Relaxed structures from a DFT study of MeOH adsorbed on bare NiAl(110)

They can include metastable forms and reference structures, such as a clean host or a free molecule. Learned potentials proposed many of the starting structures, and made any amorphous part.

A slab (Al32CH4Ni32O), relaxed in r2SCAN+rVV10 with the first 32 atoms held:
70
Lattice="11.4299 0 0 -5.7149 8.0822 0 0 0 23" pbc="T T F"
Al 1.429 0 5
Al 4.286 0 5
Al 7.144 0 5
Al 10.001 0 5
Ni 0 2.021 5
Ni 2.857 2.021 5
Ni 5.715 2.021 5
Ni 8.572 2.021 5
Al -1.429 4.041 5
Al 1.429 4.041 5
Al 4.286 4.041 5
Al 7.144 4.041 5
Ni -2.857 6.062 5
Ni 0 6.062 5
Ni 2.857 6.062 5
Ni 5.715 6.062 5
Ni 0 0 7.021
Ni 2.857 0 7.021
Ni 5.715 0 7.021
Ni 8.572 0 7.021
Al -1.429 2.021 7.021
Al 1.429 2.021 7.021
Al 4.286 2.021 7.021
Al 7.144 2.021 7.021
Ni -2.857 4.041 7.021
Ni 0 4.041 7.021
Ni 2.857 4.041 7.021
Ni 5.715 4.041 7.021
Al -4.286 6.062 7.021
Al -1.429 6.062 7.021
Al 1.429 6.062 7.021
Al 4.286 6.062 7.021
Al 4.287 0.002 9.042
Al 10 0.005 9.04
Ni 0.001 2.022 9.009
Ni 2.857 2.019 9.009
Ni 5.717 2.02 9.011
Ni 8.57 2.022 9.013
Al -1.429 4.041 9.042
Al 1.424 4.044 9.032
Al 4.286 4.038 9.041
Al 7.148 4.044 9.032
Ni -2.855 6.063 9.009
Ni 0 6.063 9.01
Ni 2.873 6.062 9.043
Ni 5.697 6.061 9.041
Al -4.283 8.08 9.034
Al 1.426 8.081 9.034
Ni 0.004 0.004 10.93
Ni 2.859 0.006 10.946
Ni 5.714 0.005 10.944
Ni 8.568 0.006 10.933
Ni -2.857 4.04 10.946
Ni 0.001 4.041 10.945
Ni 2.846 4.039 10.925
Ni 5.725 4.039 10.929
Al 1.428 2.022 11.135
Al 4.289 2.032 11.141
Al 7.142 2.023 11.141
Al 10.001 2.018 11.136
Al -4.273 6.063 11.112
Al -1.428 6.064 11.133
Al 1.416 6.067 11.126
Al 4.279 6.075 11.295
O 4.288 5.834 13.28
H 4.675 4.955 13.433
H 4.279 7.738 14.002
H 5.857 6.927 14.139
C 4.778 6.803 14.242
H 4.508 6.468 15.241

A slab (Al32CH4Ni32O), relaxed in r2SCAN+rVV10 with the first 32 atoms held:
70
Lattice="11.4299 0 0 -5.7149 8.0822 0 0 0 23" pbc="T T F"
Al 1.429 0 5
Al 4.286 0 5
Al 7.144 0 5
Al 10.001 0 5
Ni 0 2.021 5
Ni 2.857 2.021 5
Ni 5.715 2.021 5
Ni 8.572 2.021 5
Al -1.429 4.041 5
Al 1.429 4.041 5
Al 4.286 4.041 5
Al 7.144 4.041 5
Ni -2.857 6.062 5
Ni 0 6.062 5
Ni 2.857 6.062 5
Ni 5.715 6.062 5
Ni 0 0 7.021
Ni 2.857 0 7.021
Ni 5.715 0 7.021
Ni 8.572 0 7.021
Al -1.429 2.021 7.021
Al 1.429 2.021 7.021
Al 4.286 2.021 7.021
Al 7.144 2.021 7.021
Ni -2.857 4.041 7.021
Ni 0 4.041 7.021
Ni 2.857 4.041 7.021
Ni 5.715 4.041 7.021
Al -4.286 6.062 7.021
Al -1.429 6.062 7.021
Al 1.429 6.062 7.021
Al 4.286 6.062 7.021
Al 1.433 0.002 9.032
Al 4.285 0 9.042
Al 7.139 0.003 9.032
Ni -0.015 2.02 9.042
Ni 2.857 2.022 9.011
Ni 5.712 2.021 9.009
Ni 8.591 2.02 9.041
Al -1.428 4.046 9.04
Al 1.431 4.039 9.036
Al 4.286 4.043 9.042
Al 7.142 4.039 9.035
Ni -2.859 6.062 9.012
Ni 0.001 6.063 9.011
Ni 2.856 6.06 9.009
Ni 5.717 6.059 9.01
Al 4.287 8.079 9.041
Ni 2.857 -0.001 10.944
Ni -2.86 4.044 10.933
Ni 0.003 4.047 10.933
Ni 2.859 4.046 10.945
Ni 5.714 4.046 10.945
Ni -5.704 8.08 10.925
Ni -0.001 8.08 10.946
Ni 2.848 8.079 10.928
Al 1.44 2.023 11.126
Al 4.285 2.022 11.134
Al 7.13 2.023 11.109
Al -4.286 6.062 11.139
Al -1.43 6.058 11.138
Al 1.43 6.063 11.137
Al 4.287 6.073 11.142
Al -1.423 2.036 11.298
O 10.011 1.776 13.283
H 9.781 0.841 13.42
H -1.789 3.645 14.001
H 8.274 2.521 14.189
C 9.357 2.628 14.257
H 9.719 2.363 15.249

A slab (Al32CH4Ni32O), relaxed in r2SCAN+rVV10 with the first 32 atoms held:
70
Lattice="11.4299 0 0 -5.7149 8.0822 0 0 0 23" pbc="T T F"
Al 1.429 0 5
Al 4.286 0 5
Al 7.144 0 5
Al 10.001 0 5
Ni 0 2.021 5
Ni 2.857 2.021 5
Ni 5.715 2.021 5
Ni 8.572 2.021 5
Al -1.429 4.041 5
Al 1.429 4.041 5
Al 4.286 4.041 5
Al 7.144 4.041 5
Ni -2.857 6.062 5
Ni 0 6.062 5
Ni 2.857 6.062 5
Ni 5.715 6.062 5
Ni 0 0 7.021
Ni 2.857 0 7.021
Ni 5.715 0 7.021
Ni 8.572 0 7.021
Al -1.429 2.021 7.021
Al 1.429 2.021 7.021
Al 4.286 2.021 7.021
Al 7.144 2.021 7.021
Ni -2.857 4.041 7.021
Ni 0 4.041 7.021
Ni 2.857 4.041 7.021
Ni 5.715 4.041 7.021
Al -4.286 6.062 7.021
Al -1.429 6.062 7.021
Al 1.429 6.062 7.021
Al 4.286 6.062 7.021
Al 4.287 0.002 9.042
Al 10 0.004 9.04
Ni 0.001 2.022 9.009
Ni 2.857 2.019 9.009
Ni 5.717 2.02 9.011
Ni 8.57 2.022 9.013
Al -1.429 4.041 9.042
Al 1.425 4.044 9.032
Al 4.287 4.038 9.041
Al 7.148 4.044 9.031
Ni -2.855 6.063 9.009
Ni 0 6.063 9.01
Ni 2.873 6.061 9.042
Ni 5.697 6.061 9.041
Al -4.283 8.08 9.034
Al 1.427 8.081 9.035
Ni 0.004 0.004 10.93
Ni 2.859 0.006 10.946
Ni 5.714 0.005 10.944
Ni 8.569 0.005 10.933
Ni -2.857 4.04 10.945
Ni 0.001 4.041 10.945
Ni 2.846 4.039 10.925
Ni 5.726 4.039 10.928
Al 1.428 2.022 11.135
Al 4.289 2.032 11.141
Al 7.143 2.022 11.141
Al 10.001 2.017 11.136
Al -4.272 6.063 11.111
Al -1.428 6.064 11.133
Al 1.417 6.067 11.126
Al 4.279 6.075 11.295
O 4.299 5.829 13.28
H 4.682 4.947 13.425
H 4.305 7.728 14.014
H 5.883 6.913 14.122
C 4.805 6.79 14.24
H 4.551 6.449 15.242

A slab (Al32CH4Ni32O), relaxed in rev-vdW-DF2 with the first 32 atoms held:
70
Lattice="11.5225 0 0 -5.7612 8.1476 0 0 0 23.1863" pbc="T T F"
Al 1.441 0 5.04
Al 4.321 0 5.04
Al 7.202 0 5.04
Al 10.082 0 5.04
Ni 0 2.037 5.04
Ni 2.88 2.037 5.04
Ni 5.761 2.037 5.04
Ni 8.641 2.037 5.04
Al -1.441 4.074 5.04
Al 1.441 4.074 5.04
Al 4.321 4.074 5.04
Al 7.202 4.074 5.04
Ni -2.88 6.111 5.04
Ni 0 6.111 5.04
Ni 2.88 6.111 5.04
Ni 5.761 6.111 5.04
Ni 0 0 7.078
Ni 2.88 0 7.078
Ni 5.761 0 7.078
Ni 8.641 0 7.078
Al -1.441 2.037 7.078
Al 1.441 2.037 7.078
Al 4.321 2.037 7.078
Al 7.202 2.037 7.078
Ni -2.88 4.074 7.078
Ni 0 4.074 7.078
Ni 2.88 4.074 7.078
Ni 5.761 4.074 7.078
Al -4.321 6.111 7.078
Al -1.441 6.111 7.078
Al 1.441 6.111 7.078
Al 4.321 6.111 7.078
Al 4.322 0.002 9.117
Al 10.08 0.003 9.114
Ni 0 2.036 9.078
Ni 2.88 2.036 9.079
Ni 5.763 2.037 9.08
Ni 8.64 2.038 9.083
Al -1.441 4.073 9.118
Al 1.435 4.076 9.108
Al 4.322 4.072 9.116
Al 7.206 4.076 9.108
Ni -2.878 6.112 9.079
Ni 0 6.112 9.08
Ni 2.893 6.11 9.109
Ni 5.745 6.11 9.108
Al -4.317 8.146 9.11
Al 1.438 8.147 9.111
Ni 0.001 0.004 11.022
Ni 2.883 0.006 11.04
Ni 5.76 0.004 11.038
Ni 8.639 0.006 11.026
Ni -2.879 4.072 11.04
Ni 0 4.073 11.039
Ni 2.871 4.069 11.016
Ni 5.769 4.069 11.023
Al 1.439 2.037 11.234
Al 4.323 2.047 11.242
Al 7.2 2.038 11.239
Al 10.082 2.034 11.238
Al -4.31 6.111 11.209
Al -1.44 6.112 11.234
Al 1.431 6.115 11.226
Al 4.313 6.127 11.385
O 4.322 5.843 13.395
H 4.672 4.929 13.502
H 4.476 7.74 14.151
H 5.992 6.791 14.269
C 4.899 6.755 14.374
H 4.606 6.425 15.378

A slab (Al32CH4Ni32O), relaxed in vdW-DF2 with the first 32 atoms held:
70
Lattice="11.7522 0 0 -5.8761 8.3101 0 0 0 23.6486" pbc="T T F"
Al 1.469 0 5.141
Al 4.407 0 5.141
Al 7.346 0 5.141
Al 10.283 0 5.141
Ni 0 2.078 5.141
Ni 2.938 2.078 5.141
Ni 5.876 2.078 5.141
Ni 8.814 2.078 5.141
Al -1.469 4.155 5.141
Al 1.469 4.155 5.141
Al 4.407 4.155 5.141
Al 7.346 4.155 5.141
Ni -2.938 6.233 5.141
Ni 0 6.233 5.141
Ni 2.938 6.233 5.141
Ni 5.876 6.233 5.141
Ni 0 0 7.219
Ni 2.938 0 7.219
Ni 5.876 0 7.219
Ni 8.814 0 7.219
Al -1.469 2.078 7.219
Al 1.469 2.078 7.219
Al 4.407 2.078 7.219
Al 7.346 2.078 7.219
Ni -2.938 4.155 7.219
Ni 0 4.155 7.219
Ni 2.938 4.155 7.219
Ni 5.876 4.155 7.219
Al -4.407 6.233 7.219
Al -1.469 6.233 7.219
Al 1.469 6.233 7.219
Al 4.407 6.233 7.219
Ni 0 2.077 9.248
Ni 2.938 2.077 9.249
Al 4.408 0.001 9.312
Al 7.343 -0.001 9.306
Al 10.281 0.002 9.305
Ni 5.878 2.078 9.251
Ni 8.812 2.078 9.253
Al -1.469 4.156 9.311
Al 1.465 4.157 9.303
Al 4.409 4.154 9.307
Al 7.348 4.157 9.304
Ni -2.937 6.234 9.25
Ni 0.001 6.234 9.251
Ni 2.948 6.231 9.271
Ni 5.863 6.233 9.271
Al -4.404 8.309 9.305
Ni 2.939 0.006 11.28
Ni 5.876 0.004 11.278
Ni 8.821 0.002 11.267
Ni 11.746 0.001 11.261
Ni -2.937 4.154 11.279
Ni 0 4.155 11.279
Ni 2.939 4.154 11.256
Ni 5.874 4.154 11.266
Al -4.399 6.234 11.439
Al -1.469 2.076 11.469
Al 1.468 2.079 11.463
Al 4.409 2.085 11.474
Al 7.345 2.079 11.466
Al -1.468 6.234 11.467
Al 1.463 6.236 11.455
Al 4.398 6.247 11.654
O 4.399 6.014 13.732
H 4.787 5.135 13.919
H 4.344 7.933 14.479
C 4.851 7.008 14.737
H 5.931 7.14 14.672
H 4.549 6.662 15.723

A slab (Al32CH4Ni32O), relaxed in RPBE with the first 32 atoms held:
70
Lattice="11.6665 0 0 -5.8332 8.2494 0 0 0 23.4761" pbc="T T F"
Al 1.459 0 5.104
Al 4.375 0 5.104
Al 7.292 0 5.104
Al 10.208 0 5.104
Ni 0 2.063 5.104
Ni 2.916 2.063 5.104
Ni 5.833 2.063 5.104
Ni 8.749 2.063 5.104
Al -1.459 4.125 5.104
Al 1.459 4.125 5.104
Al 4.375 4.125 5.104
Al 7.292 4.125 5.104
Ni -2.916 6.188 5.104
Ni 0 6.188 5.104
Ni 2.916 6.188 5.104
Ni 5.833 6.188 5.104
Ni 0 0 7.166
Ni 2.916 0 7.166
Ni 5.833 0 7.166
Ni 8.749 0 7.166
Al -1.459 2.063 7.166
Al 1.459 2.063 7.166
Al 4.375 2.063 7.166
Al 7.292 2.063 7.166
Ni -2.916 4.125 7.166
Ni 0 4.125 7.166
Ni 2.916 4.125 7.166
Ni 5.833 4.125 7.166
Al -4.375 6.188 7.166
Al -1.459 6.188 7.166
Al 1.459 6.188 7.166
Al 4.375 6.188 7.166
Al 4.376 0.002 9.236
Al 10.207 0.003 9.232
Ni 0 2.061 9.19
Ni 2.917 2.062 9.19
Ni 5.835 2.062 9.191
Ni 8.748 2.062 9.193
Al -1.459 4.125 9.236
Al 1.454 4.127 9.227
Al 4.376 4.123 9.232
Al 7.295 4.127 9.227
Ni -2.915 6.188 9.19
Ni 0 6.188 9.19
Ni 2.933 6.186 9.222
Ni 5.815 6.186 9.219
Al -4.373 8.247 9.23
Al 1.457 8.248 9.23
Ni 2.919 0.005 11.189
Ni 5.833 0.003 11.188
Ni 8.751 0.003 11.176
Ni 11.663 0.003 11.174
Ni -2.916 4.124 11.189
Ni 0 4.124 11.189
Ni 2.914 4.123 11.166
Ni 5.836 4.123 11.171
Al -4.366 6.188 11.333
Al 1.45 6.19 11.345
Al 1.458 2.063 11.352
Al 4.377 2.071 11.362
Al 7.29 2.064 11.356
Al 10.208 2.06 11.358
Al -1.458 6.188 11.354
Al 4.372 6.202 11.547
H 4.626 4.98 13.745
O 4.333 5.909 13.654
H 4.603 7.76 14.507
H 6.046 6.703 14.618
C 4.95 6.739 14.69
H 4.612 6.392 15.674
